Relaxed structures from a DFT study of interstitial H in amorphous In-Ga-Zn oxide (In:Ga:Zn = 5:1:6)

They can include metastable forms and reference structures, such as a clean host or a free molecule. Learned potentials proposed many of the starting structures, and made any amorphous part.

A periodic cell (Ga6HIn30O90Zn36, charge +1), relaxed in r2SCAN:
163
Lattice="12.7649 0 0 0 12.7649 0 0 0 12.7649" pbc="T T T"
Ga 5.044 12.739 0.033
O 2.963 4.392 0.053
Zn 2.979 6.518 0.238
O 3.424 0.925 0.274
Zn 7.311 8.484 0.305
O 7.272 10.497 0.414
Ga 1.805 12.704 0.411
O 8.534 6.939 0.506
Zn 10.291 7.82 0.515
O 5.648 2.97 0.589
Zn 5.926 4.878 0.586
O 9.337 12.605 0.592
O 5.019 6.631 0.654
O 12.753 4.759 0.804
Zn 9.003 2.398 0.921
O 9.574 4.349 0.966
O 11.021 2.024 1.139
Ga 11.314 3.845 1.454
Zn 1.818 4.225 1.635
O 10.094 9.545 1.634
O 4.066 9.905 1.638
O 0.613 9.223 1.844
O 5.397 0.097 1.906
O 2.058 6.246 1.915
In 0.139 7.016 1.888
O 11.952 12.277 1.888
Zn 6.277 2.076 2.154
O 6.761 8.619 2.229
O 2.137 12.274 2.178
In 8.869 5.835 2.344
O 10.856 6.663 2.28
Ga 5.782 7.077 2.316
In 5.913 10.672 2.265
O 6.784 5.478 2.385
O 8.111 1.68 2.482
Zn 8.711 12.558 2.521
In 3.501 0.967 2.672
O 2.595 2.869 2.789
In 11.852 10.447 2.812
Zn 8.617 9.235 2.961
In 2.542 10.293 2.987
In 11.649 1.204 3.106
O 11.696 3.409 3.23
O 7.75 11.023 3.354
Zn 2.889 6.768 3.573
O 5.906 2.993 3.83
O 4.824 7.061 3.816
O 8.92 4.222 3.897
O 8.747 7.471 3.929
O 9.824 0.515 4.113
O 0.229 7.273 4.071
Zn 6.928 4.595 4.18
O 0.788 10.614 4.177
O 4.502 10.732 4.173
In 10.877 7.449 4.279
O 2.667 8.592 4.35
Zn 8.658 2.174 4.391
O 10.886 9.567 4.405
O 0.241 1.031 4.631
Ga 10.621 4.026 4.594
O 3.787 1.076 4.74
O 2.494 5.325 4.781
In 2.819 3.222 4.877
Zn 0.865 8.822 5.042
In 4.629 8.709 5.101
O 11.394 5.54 5.158
Zn 0.65 5.489 5.309
Zn 7.351 11.041 5.298
Zn 0.555 12.088 5.397
In 5.717 1.8 5.502
O 10.531 2.689 5.847
H 3.356 6.096 5.803
O 6.633 9.056 5.841
O 7.16 5.62 5.891
In 4.163 11.964 5.895
O 6.236 12.541 5.946
Zn 9.922 12.553 5.897
O 1.097 3.426 6.027
In 8.102 7.55 5.987
Zn 12.438 2.083 6.107
O 7.651 2.477 6.18
O 4.454 3.314 6.372
O 4.058 6.583 6.369
O 10.182 7.821 6.411
O 8.949 10.855 6.371
In 10.934 9.858 6.543
O 11.681 11.888 6.482
Zn 5.366 5.115 6.575
O 2.086 11.893 6.629
O 0.353 9.104 6.935
O 4.191 9.855 6.921
Zn 11.148 6.196 7.002
O 0.295 5.81 7.324
Zn 7.938 4.36 7.352
O 4.123 0.558 7.724
O 9.73 5.139 7.675
In 2.214 9.971 7.712
Zn 10.474 3.263 7.762
O 9.488 0.157 7.958
In 7.938 1.489 8.034
In 6.041 9.287 7.958
O 12.192 2.495 8.115
In 1.054 3.915 8.082
Zn 0.374 7.524 8.196
Ga 2.28 0.169 8.27
O 6.138 4.39 8.283
O 8.107 8.944 8.405
Zn 11.458 12.363 8.415
In 4.297 2.737 8.493
In 3.729 6.645 8.454
O 5.702 7.33 8.46
O 2.994 4.651 8.57
In 8.643 11.005 8.612
O 2.24 8.058 8.703
O 10.75 10.431 8.662
O 2.154 1.96 8.803
O 8.928 3.037 8.933
O 6.398 11.046 9.027
Zn 5.357 12.585 8.989
O 6.203 1.615 9.136
O 2.753 11.334 9.212
O 0.432 12.631 9.207
Zn 10.086 5.907 9.439
O 11.622 7.191 9.445
In 6.411 5.771 9.819
In 0.267 1.793 10.17
O 8.373 6.368 10.16
Zn 8.177 8.273 10.211
In 11.221 9.137 10.188
O 0.727 3.888 10.319
Zn 1.242 11.315 10.43
O 4.384 6.135 10.476
O 0.509 9.441 10.521
Zn 9.936 2.875 10.642
O 4.342 3.037 10.64
Zn 1.868 8.053 10.636
In 2.795 4.59 10.721
O 8.461 11.431 10.744
O 11.082 1.343 10.796
O 10.551 4.784 11.026
In 6.441 2.665 11.189
Zn 6.553 10.69 11.199
O 1.601 6.278 11.3
O 6.518 8.61 11.255
In 12.462 5.517 11.518
O 9.629 8.793 11.462
O 6.897 4.705 11.614
Zn 4.929 7.654 11.617
Zn 8.24 0.331 11.733
O 6.319 0.659 11.741
O 8.481 2.275 11.807
O 4.773 11.266 11.77
Zn 8.784 5.389 11.981
O 3.15 8.31 12.036
O 11.431 10.942 11.984
O 0.647 0.908 12.187
O 1.778 11.06 12.319
Zn 3.847 2.735 12.631
O 12.148 7.555 12.646
In 0.179 9.649 12.65
Zn 3.536 10.091 12.575
In 9.37 10.612 12.623
In 11.399 0.306 12.652

A periodic cell (Ga6HIn30O90Zn36, charge +1), relaxed in HSE06:
163
Lattice="12.7649 0 0 0 12.7649 0 0 0 12.7649" pbc="T T T"
O 2.958 4.388 0.048
Ga 5.033 12.744 0.027
Zn 2.977 6.511 0.243
O 3.419 0.921 0.258
Zn 7.325 8.483 0.306
O 7.307 10.495 0.421
Ga 1.818 12.684 0.39
O 8.559 6.945 0.503
Zn 10.316 7.822 0.508
O 5.645 2.974 0.584
Zn 5.931 4.882 0.577
O 9.338 12.606 0.584
O 5.016 6.628 0.66
O 12.763 4.699 0.837
Zn 9.013 2.396 0.913
O 9.588 4.349 0.975
O 11.018 2.019 1.183
Ga 11.308 3.833 1.503
O 10.101 9.547 1.616
O 4.065 9.927 1.647
Zn 1.841 4.223 1.654
O 0.578 9.225 1.824
O 5.377 0.103 1.899
O 2.049 6.251 1.918
In 0.147 7.041 1.901
O 11.905 12.29 1.941
Zn 6.265 2.068 2.15
O 6.742 8.623 2.214
In 5.917 10.677 2.232
O 2.146 12.273 2.16
In 8.883 5.84 2.329
O 10.876 6.644 2.288
Ga 5.776 7.079 2.316
O 6.798 5.496 2.376
O 8.101 1.683 2.46
Zn 8.711 12.567 2.513
In 3.487 0.958 2.682
O 2.627 2.865 2.809
In 11.865 10.451 2.806
Zn 8.604 9.246 2.905
In 2.567 10.314 3.004
In 11.621 1.207 3.15
O 11.682 3.406 3.27
O 7.73 11.026 3.338
Zn 2.884 6.768 3.591
O 5.937 2.976 3.843
O 4.824 7.089 3.817
O 8.931 4.236 3.899
O 8.76 7.481 3.874
O 9.791 0.542 4.129
O 0.233 7.27 4.069
Zn 6.934 4.598 4.156
O 0.81 10.633 4.15
O 4.489 10.746 4.184
In 10.885 7.444 4.27
O 2.672 8.605 4.343
Zn 8.631 2.197 4.363
O 10.946 9.55 4.403
O 0.222 1.024 4.649
Ga 10.618 4.049 4.627
O 3.794 1.082 4.737
O 2.498 5.31 4.782
In 2.833 3.22 4.889
Zn 0.854 8.842 5.013
In 4.624 8.736 5.09
O 11.388 5.565 5.186
Zn 0.654 5.481 5.333
Zn 7.337 11.057 5.284
Zn 0.553 12.078 5.403
In 5.722 1.801 5.51
H 3.358 6.074 5.827
O 6.627 9.038 5.838
O 10.552 2.709 5.866
O 7.151 5.633 5.859
In 8.082 7.538 5.888
In 4.155 11.978 5.898
O 6.21 12.55 5.931
Zn 9.905 12.568 5.91
Zn 12.453 2.106 6.114
O 1.137 3.412 6.052
O 7.652 2.477 6.186
O 4.462 3.291 6.392
O 4.052 6.553 6.393
O 10.126 7.84 6.36
O 8.93 10.869 6.361
In 10.887 9.862 6.521
O 11.661 11.87 6.464
Zn 5.37 5.104 6.591
O 2.097 11.893 6.632
O 0.387 9.121 6.914
O 4.203 9.851 6.917
Zn 11.135 6.26 7.037
Zn 7.956 4.39 7.323
O 0.309 5.787 7.327
O 4.117 0.539 7.748
O 9.738 5.14 7.669
In 2.234 9.96 7.697
Zn 10.5 3.284 7.77
O 9.455 0.158 7.969
In 7.959 1.538 8.046
In 6.06 9.282 7.952
O 12.215 2.513 8.138
In 1.067 3.91 8.098
Zn 0.421 7.524 8.134
Ga 2.277 0.145 8.285
O 6.184 4.418 8.274
O 8.105 8.981 8.444
Zn 11.459 12.337 8.391
In 4.27 2.706 8.5
In 3.733 6.639 8.468
O 5.682 7.355 8.499
O 3.002 4.64 8.584
O 10.732 10.437 8.634
In 8.628 11.02 8.619
O 2.255 8.054 8.712
O 2.159 1.935 8.816
O 8.968 3.044 8.95
O 6.395 11.044 9.012
Zn 5.399 12.605 8.981
O 6.215 1.64 9.12
O 11.527 7.246 9.204
O 2.702 11.3 9.212
O 0.412 12.633 9.211
Zn 10.072 5.888 9.447
In 6.418 5.773 9.814
In 11.199 9.094 10.099
In 0.267 1.778 10.181
O 8.368 6.373 10.173
Zn 8.176 8.278 10.23
O 0.756 3.852 10.347
Zn 1.189 11.287 10.426
O 4.394 6.117 10.476
O 0.453 9.405 10.53
O 4.348 3.033 10.631
Zn 1.845 8.037 10.642
Zn 9.938 2.874 10.663
In 2.811 4.585 10.723
O 8.451 11.428 10.747
O 11.105 1.375 10.854
O 10.583 4.807 11.036
In 6.436 2.667 11.194
Zn 6.554 10.678 11.208
O 1.583 6.25 11.28
O 6.518 8.604 11.275
O 9.674 8.807 11.445
O 6.897 4.702 11.603
In 12.505 5.408 11.597
Zn 4.924 7.644 11.612
Zn 8.221 0.326 11.749
O 6.297 0.663 11.723
O 8.464 2.275 11.807
O 4.785 11.243 11.811
Zn 8.785 5.398 11.979
O 3.144 8.293 12.029
O 11.443 10.989 12.023
O 0.65 0.895 12.199
O 1.753 11.035 12.313
Zn 3.849 2.732 12.624
In 0.131 9.638 12.639
Zn 3.51 10.077 12.582
In 9.395 10.623 12.602
In 11.409 0.321 12.691
O 12.167 7.517 12.656

A periodic cell (Ga6HIn30O90Zn36, charge +1), relaxed in r2SCAN:
163
Lattice="12.7649 0 0 0 12.7649 0 0 0 12.7649" pbc="T T T"
Zn 3.212 6.758 0.122
O 2.989 4.391 0.27
Ga 1.874 0.02 0.364
Zn 7.167 8.378 0.354
O 7.254 10.471 0.393
O 8.54 6.968 0.548
Zn 10.277 7.855 0.504
O 9.303 12.598 0.533
Zn 5.871 4.967 0.697
O 5.106 6.746 0.717
O 5.586 3.029 0.76
Zn 9.046 2.473 0.931
Zn 3.635 2.703 0.869
O 12.761 4.882 0.889
O 9.627 4.406 1
O 11.044 2.077 1.162
Ga 11.357 3.887 1.517
O 10.08 9.579 1.613
O 4.079 9.89 1.566
O 5.421 0.054 1.714
O 2.138 6.727 1.715
Zn 1.843 4.681 1.81
In 0.129 7.116 1.839
O 0.573 9.309 1.836
O 11.82 12.324 1.976
O 2.131 12.241 2.091
Zn 6.243 1.976 2.214
In 5.937 10.681 2.153
O 10.867 6.746 2.275
O 6.719 8.628 2.312
O 8.113 1.631 2.358
In 8.888 5.872 2.383
Ga 5.746 7.079 2.424
O 6.805 5.506 2.469
Zn 8.751 12.55 2.48
O 3.158 2.397 2.739
In 11.823 10.485 2.838
Zn 8.614 9.23 2.941
In 2.487 10.243 2.895
In 3.694 0.405 3.083
In 11.614 1.243 3.187
O 11.705 3.411 3.288
O 7.751 11.029 3.3
Zn 2.802 6.737 3.564
O 2.073 4.894 3.779
O 8.926 4.218 3.882
O 4.748 6.829 3.888
O 4.207 11.226 3.946
O 6.248 2.814 3.96
O 8.778 7.51 3.954
O 9.754 0.585 4.141
O 0.294 7.242 4.063
Zn 6.951 4.613 4.225
O 0.786 10.616 4.186
Zn 8.422 2.199 4.265
In 10.917 7.451 4.29
O 2.731 8.611 4.315
O 10.886 9.564 4.408
O 0.321 1.058 4.635
Ga 10.569 3.967 4.647
In 2.861 3.096 4.731
Zn 0.894 8.818 5.012
O 3.806 1.085 5.111
Zn 0.607 5.317 5.111
O 11.354 5.522 5.105
Zn 7.393 11.063 5.235
In 4.549 8.361 5.312
Zn 0.571 12.098 5.404
In 5.76 1.854 5.743
O 6.557 9.019 5.802
O 6.259 12.489 5.842
O 10.678 2.682 5.929
O 7.179 5.729 5.875
Zn 9.894 12.598 5.906
O 1.217 3.506 5.975
In 8.172 7.638 6.026
In 4.219 11.865 5.978
Zn 12.554 2.147 6.11
O 7.807 2.581 6.193
O 4.418 3.558 6.196
Zn 5.305 5.307 6.394
O 10.256 7.807 6.423
O 8.947 10.827 6.36
O 4.06 6.737 6.526
In 10.953 9.869 6.529
O 11.667 11.917 6.473
O 2.047 11.872 6.7
O 0.324 9.087 6.892
O 4.135 9.841 6.875
Zn 11.156 6.108 6.97
O 0.319 5.751 7.213
Zn 7.904 4.393 7.276
O 9.73 5.08 7.685
In 2.148 9.931 7.697
Zn 10.454 3.198 7.812
In 6.043 9.289 7.897
O 9.45 0.141 7.957
H 4.99 0.625 8.044
In 7.903 1.481 8.003
O 5.862 1.67 7.972
O 4.224 12.676 8.035
In 1.113 3.911 8.077
Zn 0.368 7.448 8.09
O 12.25 2.535 8.179
O 6.097 4.612 8.206
Ga 2.259 0.173 8.269
O 8.117 8.848 8.283
In 4.349 3.096 8.399
Zn 11.449 12.363 8.402
O 2.392 1.993 8.499
In 3.679 6.642 8.533
In 8.613 10.974 8.586
O 2.931 4.714 8.7
O 2.156 8.049 8.698
O 10.739 10.43 8.651
O 8.874 2.985 8.984
O 5.467 7.654 8.98
O 6.347 10.941 9.095
O 0.445 12.736 9.208
O 2.621 11.223 9.307
Zn 10.077 5.855 9.439
O 11.637 7.123 9.385
Zn 4.558 11.586 9.639
In 6.367 5.68 9.953
Zn 8.177 8.223 10.143
In 11.208 9.047 10.116
In 0.15 1.836 10.247
O 8.35 6.313 10.155
O 0.82 3.818 10.411
O 4.557 3.171 10.488
O 0.44 9.466 10.516
Zn 1.064 11.373 10.479
O 4.372 6.054 10.615
Zn 1.74 8.03 10.625
Zn 9.862 2.907 10.687
O 8.493 11.467 10.703
O 10.986 1.352 10.838
In 2.885 4.463 10.93
Zn 4.916 7.948 10.982
O 10.587 4.79 11.052
Zn 6.681 10.655 11.202
O 1.653 6.256 11.334
O 6.637 8.633 11.282
O 9.625 8.798 11.399
O 6.294 0.7 11.515
In 6.32 2.771 11.535
In 12.515 5.502 11.552
O 4.763 11.292 11.583
Zn 8.246 0.386 11.674
O 3.253 8.445 11.747
O 6.93 4.774 11.79
O 8.413 2.327 11.864
Zn 8.822 5.431 12.036
O 11.42 11.019 11.993
O 0.589 0.885 12.181
O 1.76 11.094 12.302
Zn 3.497 10.146 12.546
Ga 4.998 0.076 12.617
O 12.127 7.618 12.598
In 0.124 9.712 12.642
In 9.363 10.604 12.584
In 11.363 0.327 12.716
O 3.406 0.984 12.698

A periodic cell (Ga6HIn30O90Zn36, charge +1), relaxed in HSE06:
163
Lattice="12.7649 0 0 0 12.7649 0 0 0 12.7649" pbc="T T T"
Zn 3.199 6.737 0.128
O 2.969 4.384 0.263
Ga 1.875 0.007 0.354
Zn 7.188 8.382 0.352
O 7.282 10.473 0.39
O 8.563 6.971 0.54
Zn 10.299 7.861 0.494
O 9.31 12.599 0.526
Zn 5.881 4.97 0.7
O 5.088 6.731 0.735
O 5.579 3.034 0.768
Zn 9.052 2.467 0.922
Zn 3.63 2.703 0.875
O 12.761 4.841 0.912
O 9.636 4.403 1.002
O 11.042 2.072 1.194
Ga 11.349 3.876 1.55
O 10.09 9.586 1.595
O 4.083 9.927 1.573
O 5.4 0.052 1.717
O 2.121 6.712 1.72
Zn 1.841 4.675 1.831
In 0.133 7.143 1.844
O 0.564 9.322 1.821
O 11.768 12.33 2.017
In 5.95 10.69 2.114
O 2.132 12.246 2.083
Zn 6.238 1.962 2.212
O 8.107 1.631 2.342
O 10.882 6.733 2.275
O 6.709 8.635 2.292
In 8.9 5.873 2.363
Ga 5.746 7.085 2.425
O 6.819 5.524 2.465
Zn 8.758 12.559 2.472
O 3.164 2.402 2.753
In 11.838 10.487 2.833
Zn 8.609 9.242 2.89
In 2.504 10.262 2.908
In 3.674 0.411 3.09
In 11.589 1.244 3.218
O 11.692 3.407 3.313
O 7.736 11.032 3.285
Zn 2.806 6.746 3.561
O 2.088 4.899 3.803
O 8.94 4.23 3.877
O 4.753 6.857 3.891
O 8.788 7.515 3.896
O 6.263 2.795 3.966
O 4.167 11.255 3.962
O 0.291 7.25 4.052
O 9.732 0.601 4.156
Zn 6.961 4.598 4.2
O 0.797 10.627 4.164
Zn 8.413 2.206 4.253
In 10.922 7.447 4.274
O 2.739 8.621 4.317
O 10.935 9.548 4.403
O 0.289 1.044 4.646
In 2.883 3.106 4.74
Ga 10.57 3.991 4.665
Zn 0.887 8.834 4.989
O 3.811 1.1 5.108
Zn 0.614 5.319 5.136
O 11.353 5.544 5.124
Zn 7.397 11.097 5.221
In 4.533 8.349 5.342
Zn 0.567 12.087 5.407
In 5.761 1.851 5.747
O 6.549 8.963 5.836
O 6.238 12.493 5.825
O 10.69 2.701 5.935
O 7.174 5.714 5.853
In 8.148 7.601 5.92
Zn 9.887 12.6 5.917
O 1.244 3.495 5.981
In 4.211 11.874 5.979
Zn 12.563 2.169 6.103
O 7.802 2.583 6.197
O 4.433 3.553 6.2
O 8.937 10.834 6.348
Zn 5.31 5.303 6.418
O 10.193 7.819 6.376
O 4.062 6.729 6.548
In 10.916 9.864 6.513
O 11.653 11.897 6.462
O 2.05 11.874 6.705
O 0.349 9.103 6.877
O 4.146 9.844 6.877
Zn 11.144 6.156 6.994
O 0.332 5.734 7.209
Zn 7.917 4.396 7.266
O 9.736 5.08 7.687
In 2.166 9.931 7.687
Zn 10.475 3.212 7.814
In 6.073 9.272 7.917
O 9.413 0.137 7.963
H 4.976 0.613 8.041
In 7.901 1.503 8.001
O 5.866 1.666 7.969
Zn 0.409 7.451 8.04
O 4.22 12.673 8.034
In 1.136 3.899 8.074
O 12.272 2.555 8.198
O 6.115 4.614 8.215
Ga 2.259 0.174 8.269
In 4.36 3.088 8.401
O 8.13 8.911 8.359
Zn 11.465 12.334 8.382
O 2.415 1.99 8.489
In 3.679 6.638 8.547
O 10.738 10.438 8.63
In 8.611 10.987 8.6
O 2.941 4.707 8.703
O 2.17 8.053 8.705
O 8.895 2.973 8.981
O 5.467 7.644 8.985
O 6.32 10.931 9.102
O 11.559 7.177 9.196
O 0.446 12.742 9.211
O 2.609 11.221 9.295
Zn 10.067 5.854 9.447
Zn 4.546 11.573 9.639
In 6.368 5.675 9.954
In 11.196 9.027 10.05
O 8.341 6.314 10.169
Zn 8.177 8.228 10.181
In 0.145 1.824 10.26
O 0.85 3.777 10.441
O 4.572 3.174 10.482
O 0.405 9.447 10.521
Zn 1.053 11.353 10.473
O 4.376 6.043 10.608
Zn 1.724 8.017 10.63
Zn 9.855 2.903 10.692
O 8.486 11.47 10.706
O 11 1.378 10.882
In 2.9 4.45 10.927
Zn 4.909 7.933 10.99
O 10.619 4.805 11.05
Zn 6.675 10.653 11.202
O 1.635 6.227 11.306
O 6.622 8.632 11.299
O 9.669 8.815 11.391
O 6.285 0.71 11.542
In 6.31 2.77 11.553
In 12.556 5.398 11.609
O 4.755 11.293 11.595
Zn 8.232 0.385 11.692
O 6.923 4.768 11.784
O 3.24 8.425 11.755
O 8.398 2.334 11.861
Zn 8.819 5.431 12.032
O 11.435 11.053 12.024
O 0.587 0.877 12.193
O 1.747 11.081 12.297
Zn 3.485 10.132 12.547
Ga 4.982 0.076 12.621
O 12.152 7.608 12.61
In 0.098 9.707 12.633
In 9.386 10.619 12.565
In 11.371 0.339 12.745
O 3.397 0.984 12.699

A periodic cell (Ga6HIn30O90Zn36, charge +1), relaxed in r2SCAN:
163
Lattice="12.7649 0 0 0 12.7649 0 0 0 12.7649" pbc="T T T"
O 3.428 0.911 0.009
Zn 3.078 6.458 0.224
O 2.898 4.364 0.296
Zn 7.347 8.47 0.288
O 7.289 10.489 0.331
Ga 1.877 12.715 0.321
O 8.552 6.954 0.513
Zn 10.301 7.827 0.491
O 9.415 12.565 0.522
Zn 5.898 4.926 0.629
O 5.015 6.724 0.634
O 5.556 3.034 0.717
H 3.872 9.407 0.689
Zn 3.637 2.682 0.831
Zn 9.035 2.464 0.864
O 9.598 4.401 1.022
O 12.76 4.862 0.967
O 11.034 2.085 1.199
O 10.101 9.57 1.545
Ga 11.323 3.889 1.56
O 4.085 9.804 1.559
O 2.114 6.662 1.838
O 0.587 9.279 1.836
O 5.366 12.704 1.797
Zn 1.808 4.545 1.934
In 0.117 7.079 1.903
O 2.079 12.119 2.044
O 11.815 12.338 2.021
Zn 6.242 1.942 2.107
In 6.012 10.65 2.116
O 6.756 8.618 2.223
O 8.093 1.58 2.253
O 10.839 6.731 2.293
Ga 5.739 7.106 2.341
O 6.762 5.505 2.407
In 8.853 5.874 2.378
Zn 8.79 12.529 2.444
O 3.046 2.379 2.708
In 11.832 10.471 2.817
In 2.454 10.173 2.922
In 3.607 0.346 3.022
Zn 8.725 9.244 3.01
In 11.607 1.254 3.229
O 11.678 3.422 3.331
O 7.779 11.009 3.309
Zn 2.827 6.665 3.658
O 4.774 6.869 3.825
O 6.327 2.762 3.936
O 8.879 4.2 3.916
O 2.074 4.839 3.879
O 8.729 7.46 3.967
O 4.11 11.17 3.963
O 9.701 0.641 4.126
Zn 8.379 2.208 4.146
O 0.245 7.244 4.102
Zn 6.882 4.643 4.203
O 0.742 10.572 4.219
In 10.878 7.42 4.315
O 10.745 9.56 4.312
O 2.728 8.557 4.367
O 0.334 1.069 4.672
Ga 10.532 3.973 4.686
In 2.796 2.977 4.766
O 3.777 1.037 5.008
Zn 0.908 8.781 5.067
Zn 0.6 5.296 5.173
O 11.341 5.508 5.167
Zn 7.336 11.012 5.252
In 4.553 8.272 5.383
Zn 0.576 12.086 5.422
In 5.745 1.744 5.662
O 6.549 8.99 5.825
O 10.63 2.65 5.933
O 7.078 5.652 5.898
O 6.175 12.434 5.884
Zn 9.835 12.67 5.902
O 1.23 3.45 6.046
In 4.134 11.879 6.025
In 8.12 7.551 6.07
Zn 12.53 2.131 6.168
O 8.927 10.881 6.332
O 7.624 2.452 6.402
O 4.423 3.291 6.364
O 3.968 6.552 6.446
O 10.223 7.841 6.397
O 11.622 11.917 6.392
In 10.908 9.894 6.457
Zn 5.241 5.108 6.562
O 2.041 11.866 6.763
O 0.335 9.09 6.923
O 4.134 9.82 6.928
Zn 11.17 6.195 7.032
O 0.36 5.766 7.193
Zn 7.869 4.331 7.288
O 9.656 5.166 7.593
Zn 10.488 3.296 7.774
In 2.147 9.927 7.758
O 9.486 0.169 7.958
O 4.139 0.411 7.963
In 6.042 9.278 7.954
In 1.132 3.962 8.114
Zn 0.444 7.448 8.09
O 12.254 2.617 8.173
In 7.979 1.532 8.262
O 6.097 4.392 8.281
O 8.138 8.854 8.287
Zn 11.397 12.395 8.327
Ga 2.272 0.132 8.399
In 4.332 2.706 8.546
In 3.734 6.59 8.511
In 8.644 10.981 8.542
O 10.752 10.41 8.602
O 3.014 4.619 8.699
O 5.663 7.396 8.654
O 2.225 8.013 8.73
O 2.151 1.933 8.887
O 6.482 11.041 8.929
O 9.03 3.106 9.017
O 0.331 12.699 9.149
O 11.59 7.064 9.215
O 6.242 1.548 9.329
Zn 10.043 5.752 9.422
O 2.525 11.205 9.383
Zn 5.336 12.546 9.383
In 6.386 5.691 9.875
In 11.193 8.947 9.994
Zn 8.172 8.207 10.123
In 0.275 1.851 10.208
O 8.365 6.308 10.171
O 0.787 3.934 10.439
O 0.419 9.34 10.478
Zn 0.638 11.36 10.455
O 4.412 3.059 10.616
O 4.383 6.097 10.591
Zn 10.01 2.942 10.711
Zn 1.89 8.031 10.67
O 8.518 11.484 10.685
O 11.105 1.388 10.856
In 2.881 4.447 10.906
O 10.619 4.846 11.094
Zn 3.31 10.549 11.096
Zn 6.687 10.672 11.142
O 6.591 8.636 11.226
O 4.903 11.588 11.23
In 6.348 2.68 11.376
O 9.662 8.796 11.365
O 1.736 6.301 11.458
Zn 4.94 7.739 11.516
In 12.56 5.494 11.638
Zn 8.356 0.403 11.69
O 6.901 4.725 11.714
O 8.499 2.358 11.778
O 3.328 8.75 11.764
O 11.575 11.052 11.944
Zn 8.798 5.392 12.013
O 6.506 0.745 12.077
O 1.708 11.117 12.137
O 0.651 0.967 12.218
In 9.466 10.623 12.502
O 12.155 7.554 12.627
In 0.209 9.626 12.612
Ga 5.01 0.019 12.677
In 11.447 0.374 12.736

A periodic cell (Ga6HIn30O90Zn36, charge +1), relaxed in HSE06:
163
Lattice="12.7649 0 0 0 12.7649 0 0 0 12.7649" pbc="T T T"
O 3.418 0.91 0.013
Zn 3.07 6.436 0.225
O 2.883 4.351 0.292
Zn 7.372 8.459 0.28
O 7.33 10.489 0.314
Ga 1.878 12.703 0.321
O 8.585 6.948 0.498
Zn 10.327 7.83 0.478
O 9.432 12.558 0.502
Zn 5.903 4.928 0.626
O 5.006 6.716 0.646
O 5.55 3.037 0.723
H 3.886 9.426 0.733
Zn 9.051 2.461 0.845
Zn 3.633 2.68 0.843
O 9.616 4.391 1.023
O 12.761 4.832 0.986
O 11.04 2.075 1.225
O 10.118 9.576 1.515
Ga 11.326 3.873 1.584
O 4.101 9.829 1.593
O 2.101 6.643 1.838
O 0.584 9.29 1.825
O 5.343 12.682 1.8
Zn 1.806 4.542 1.949
In 0.123 7.098 1.91
In 6.058 10.651 2.044
O 2.077 12.126 2.045
O 11.774 12.335 2.047
Zn 6.239 1.919 2.093
O 8.09 1.564 2.213
O 6.759 8.62 2.192
In 8.869 5.87 2.348
O 10.854 6.722 2.29
Ga 5.745 7.111 2.339
O 6.779 5.518 2.4
Zn 8.815 12.529 2.426
O 3.058 2.38 2.728
In 11.842 10.468 2.812
In 2.452 10.195 2.942
In 3.589 0.348 3.043
Zn 8.747 9.259 2.974
In 11.601 1.246 3.251
O 11.678 3.41 3.348
O 7.771 11.009 3.288
Zn 2.843 6.675 3.642
O 4.785 6.903 3.826
O 6.356 2.738 3.936
O 8.9 4.199 3.898
O 2.094 4.846 3.898
O 8.735 7.454 3.903
O 4.015 11.217 4.017
O 9.689 0.654 4.126
Zn 8.39 2.212 4.081
O 0.232 7.257 4.093
Zn 6.904 4.624 4.177
O 0.729 10.571 4.207
In 10.878 7.416 4.295
O 10.739 9.552 4.286
O 2.73 8.561 4.365
O 0.308 1.045 4.685
Ga 10.54 3.982 4.697
In 2.824 2.993 4.78
O 3.791 1.072 5.015
Zn 0.905 8.788 5.059
Zn 0.606 5.295 5.186
O 11.337 5.523 5.17
Zn 7.323 11.051 5.23
In 4.531 8.272 5.405
Zn 0.563 12.064 5.437
In 5.76 1.751 5.667
O 6.538 8.947 5.838
O 10.645 2.657 5.931
O 7.083 5.634 5.87
In 8.086 7.514 5.947
O 6.144 12.442 5.872
Zn 9.823 12.69 5.913
In 4.11 11.907 6.044
O 1.26 3.441 6.052
Zn 12.547 2.148 6.164
O 10.151 7.85 6.343
O 8.896 10.903 6.322
O 7.604 2.452 6.445
O 4.444 3.286 6.391
In 10.836 9.895 6.429
O 11.593 11.889 6.378
O 3.999 6.561 6.481
Zn 5.256 5.106 6.591
O 2.033 11.867 6.782
O 0.364 9.097 6.917
O 4.14 9.825 6.932
Zn 11.145 6.233 7.035
O 0.363 5.752 7.187
Zn 7.88 4.332 7.297
O 9.671 5.146 7.596
Zn 10.507 3.293 7.773
In 2.162 9.922 7.762
O 9.463 0.168 7.972
O 4.12 0.41 7.98
Zn 0.472 7.445 8.049
In 6.064 9.27 7.955
In 1.14 3.966 8.113
O 12.278 2.633 8.18
In 7.98 1.547 8.286
O 6.124 4.426 8.296
O 8.139 8.911 8.347
Zn 11.395 12.359 8.309
Ga 2.254 0.119 8.418
In 3.739 6.591 8.535
In 8.628 10.996 8.549
In 4.312 2.686 8.552
O 10.736 10.403 8.572
O 3.01 4.622 8.705
O 5.641 7.43 8.715
O 2.232 8.007 8.738
O 2.147 1.918 8.905
O 6.465 11.041 8.925
O 9.058 3.092 9.022
O 11.534 7.103 9.078
O 0.314 12.697 9.159
O 6.243 1.549 9.334
Zn 10.037 5.754 9.423
O 2.5 11.193 9.387
Zn 5.338 12.545 9.38
In 6.385 5.702 9.888
In 11.188 8.938 9.936
Zn 8.174 8.212 10.146
In 0.28 1.849 10.21
O 8.36 6.311 10.174
O 0.804 3.917 10.459
O 0.388 9.324 10.489
Zn 0.609 11.362 10.48
O 4.416 3.063 10.602
O 4.383 6.084 10.604
Zn 10.01 2.944 10.72
Zn 1.877 8.021 10.675
O 8.513 11.484 10.684
O 11.131 1.422 10.896
In 2.886 4.437 10.905
O 10.646 4.866 11.092
Zn 3.299 10.548 11.1
Zn 6.685 10.663 11.134
O 6.59 8.63 11.251
O 9.707 8.807 11.349
O 4.901 11.577 11.253
In 6.338 2.682 11.379
O 1.729 6.282 11.452
Zn 4.928 7.743 11.516
Zn 8.33 0.394 11.712
O 6.901 4.717 11.708
In 12.588 5.438 11.686
O 8.486 2.355 11.77
O 3.317 8.745 11.763
Zn 8.802 5.392 11.999
O 11.599 11.075 11.954
O 6.484 0.758 12.089
O 1.701 11.104 12.147
O 0.653 0.947 12.218
In 9.497 10.63 12.47
O 12.185 7.539 12.644
In 0.195 9.62 12.608
Ga 4.993 0.022 12.679
In 11.458 0.386 12.751
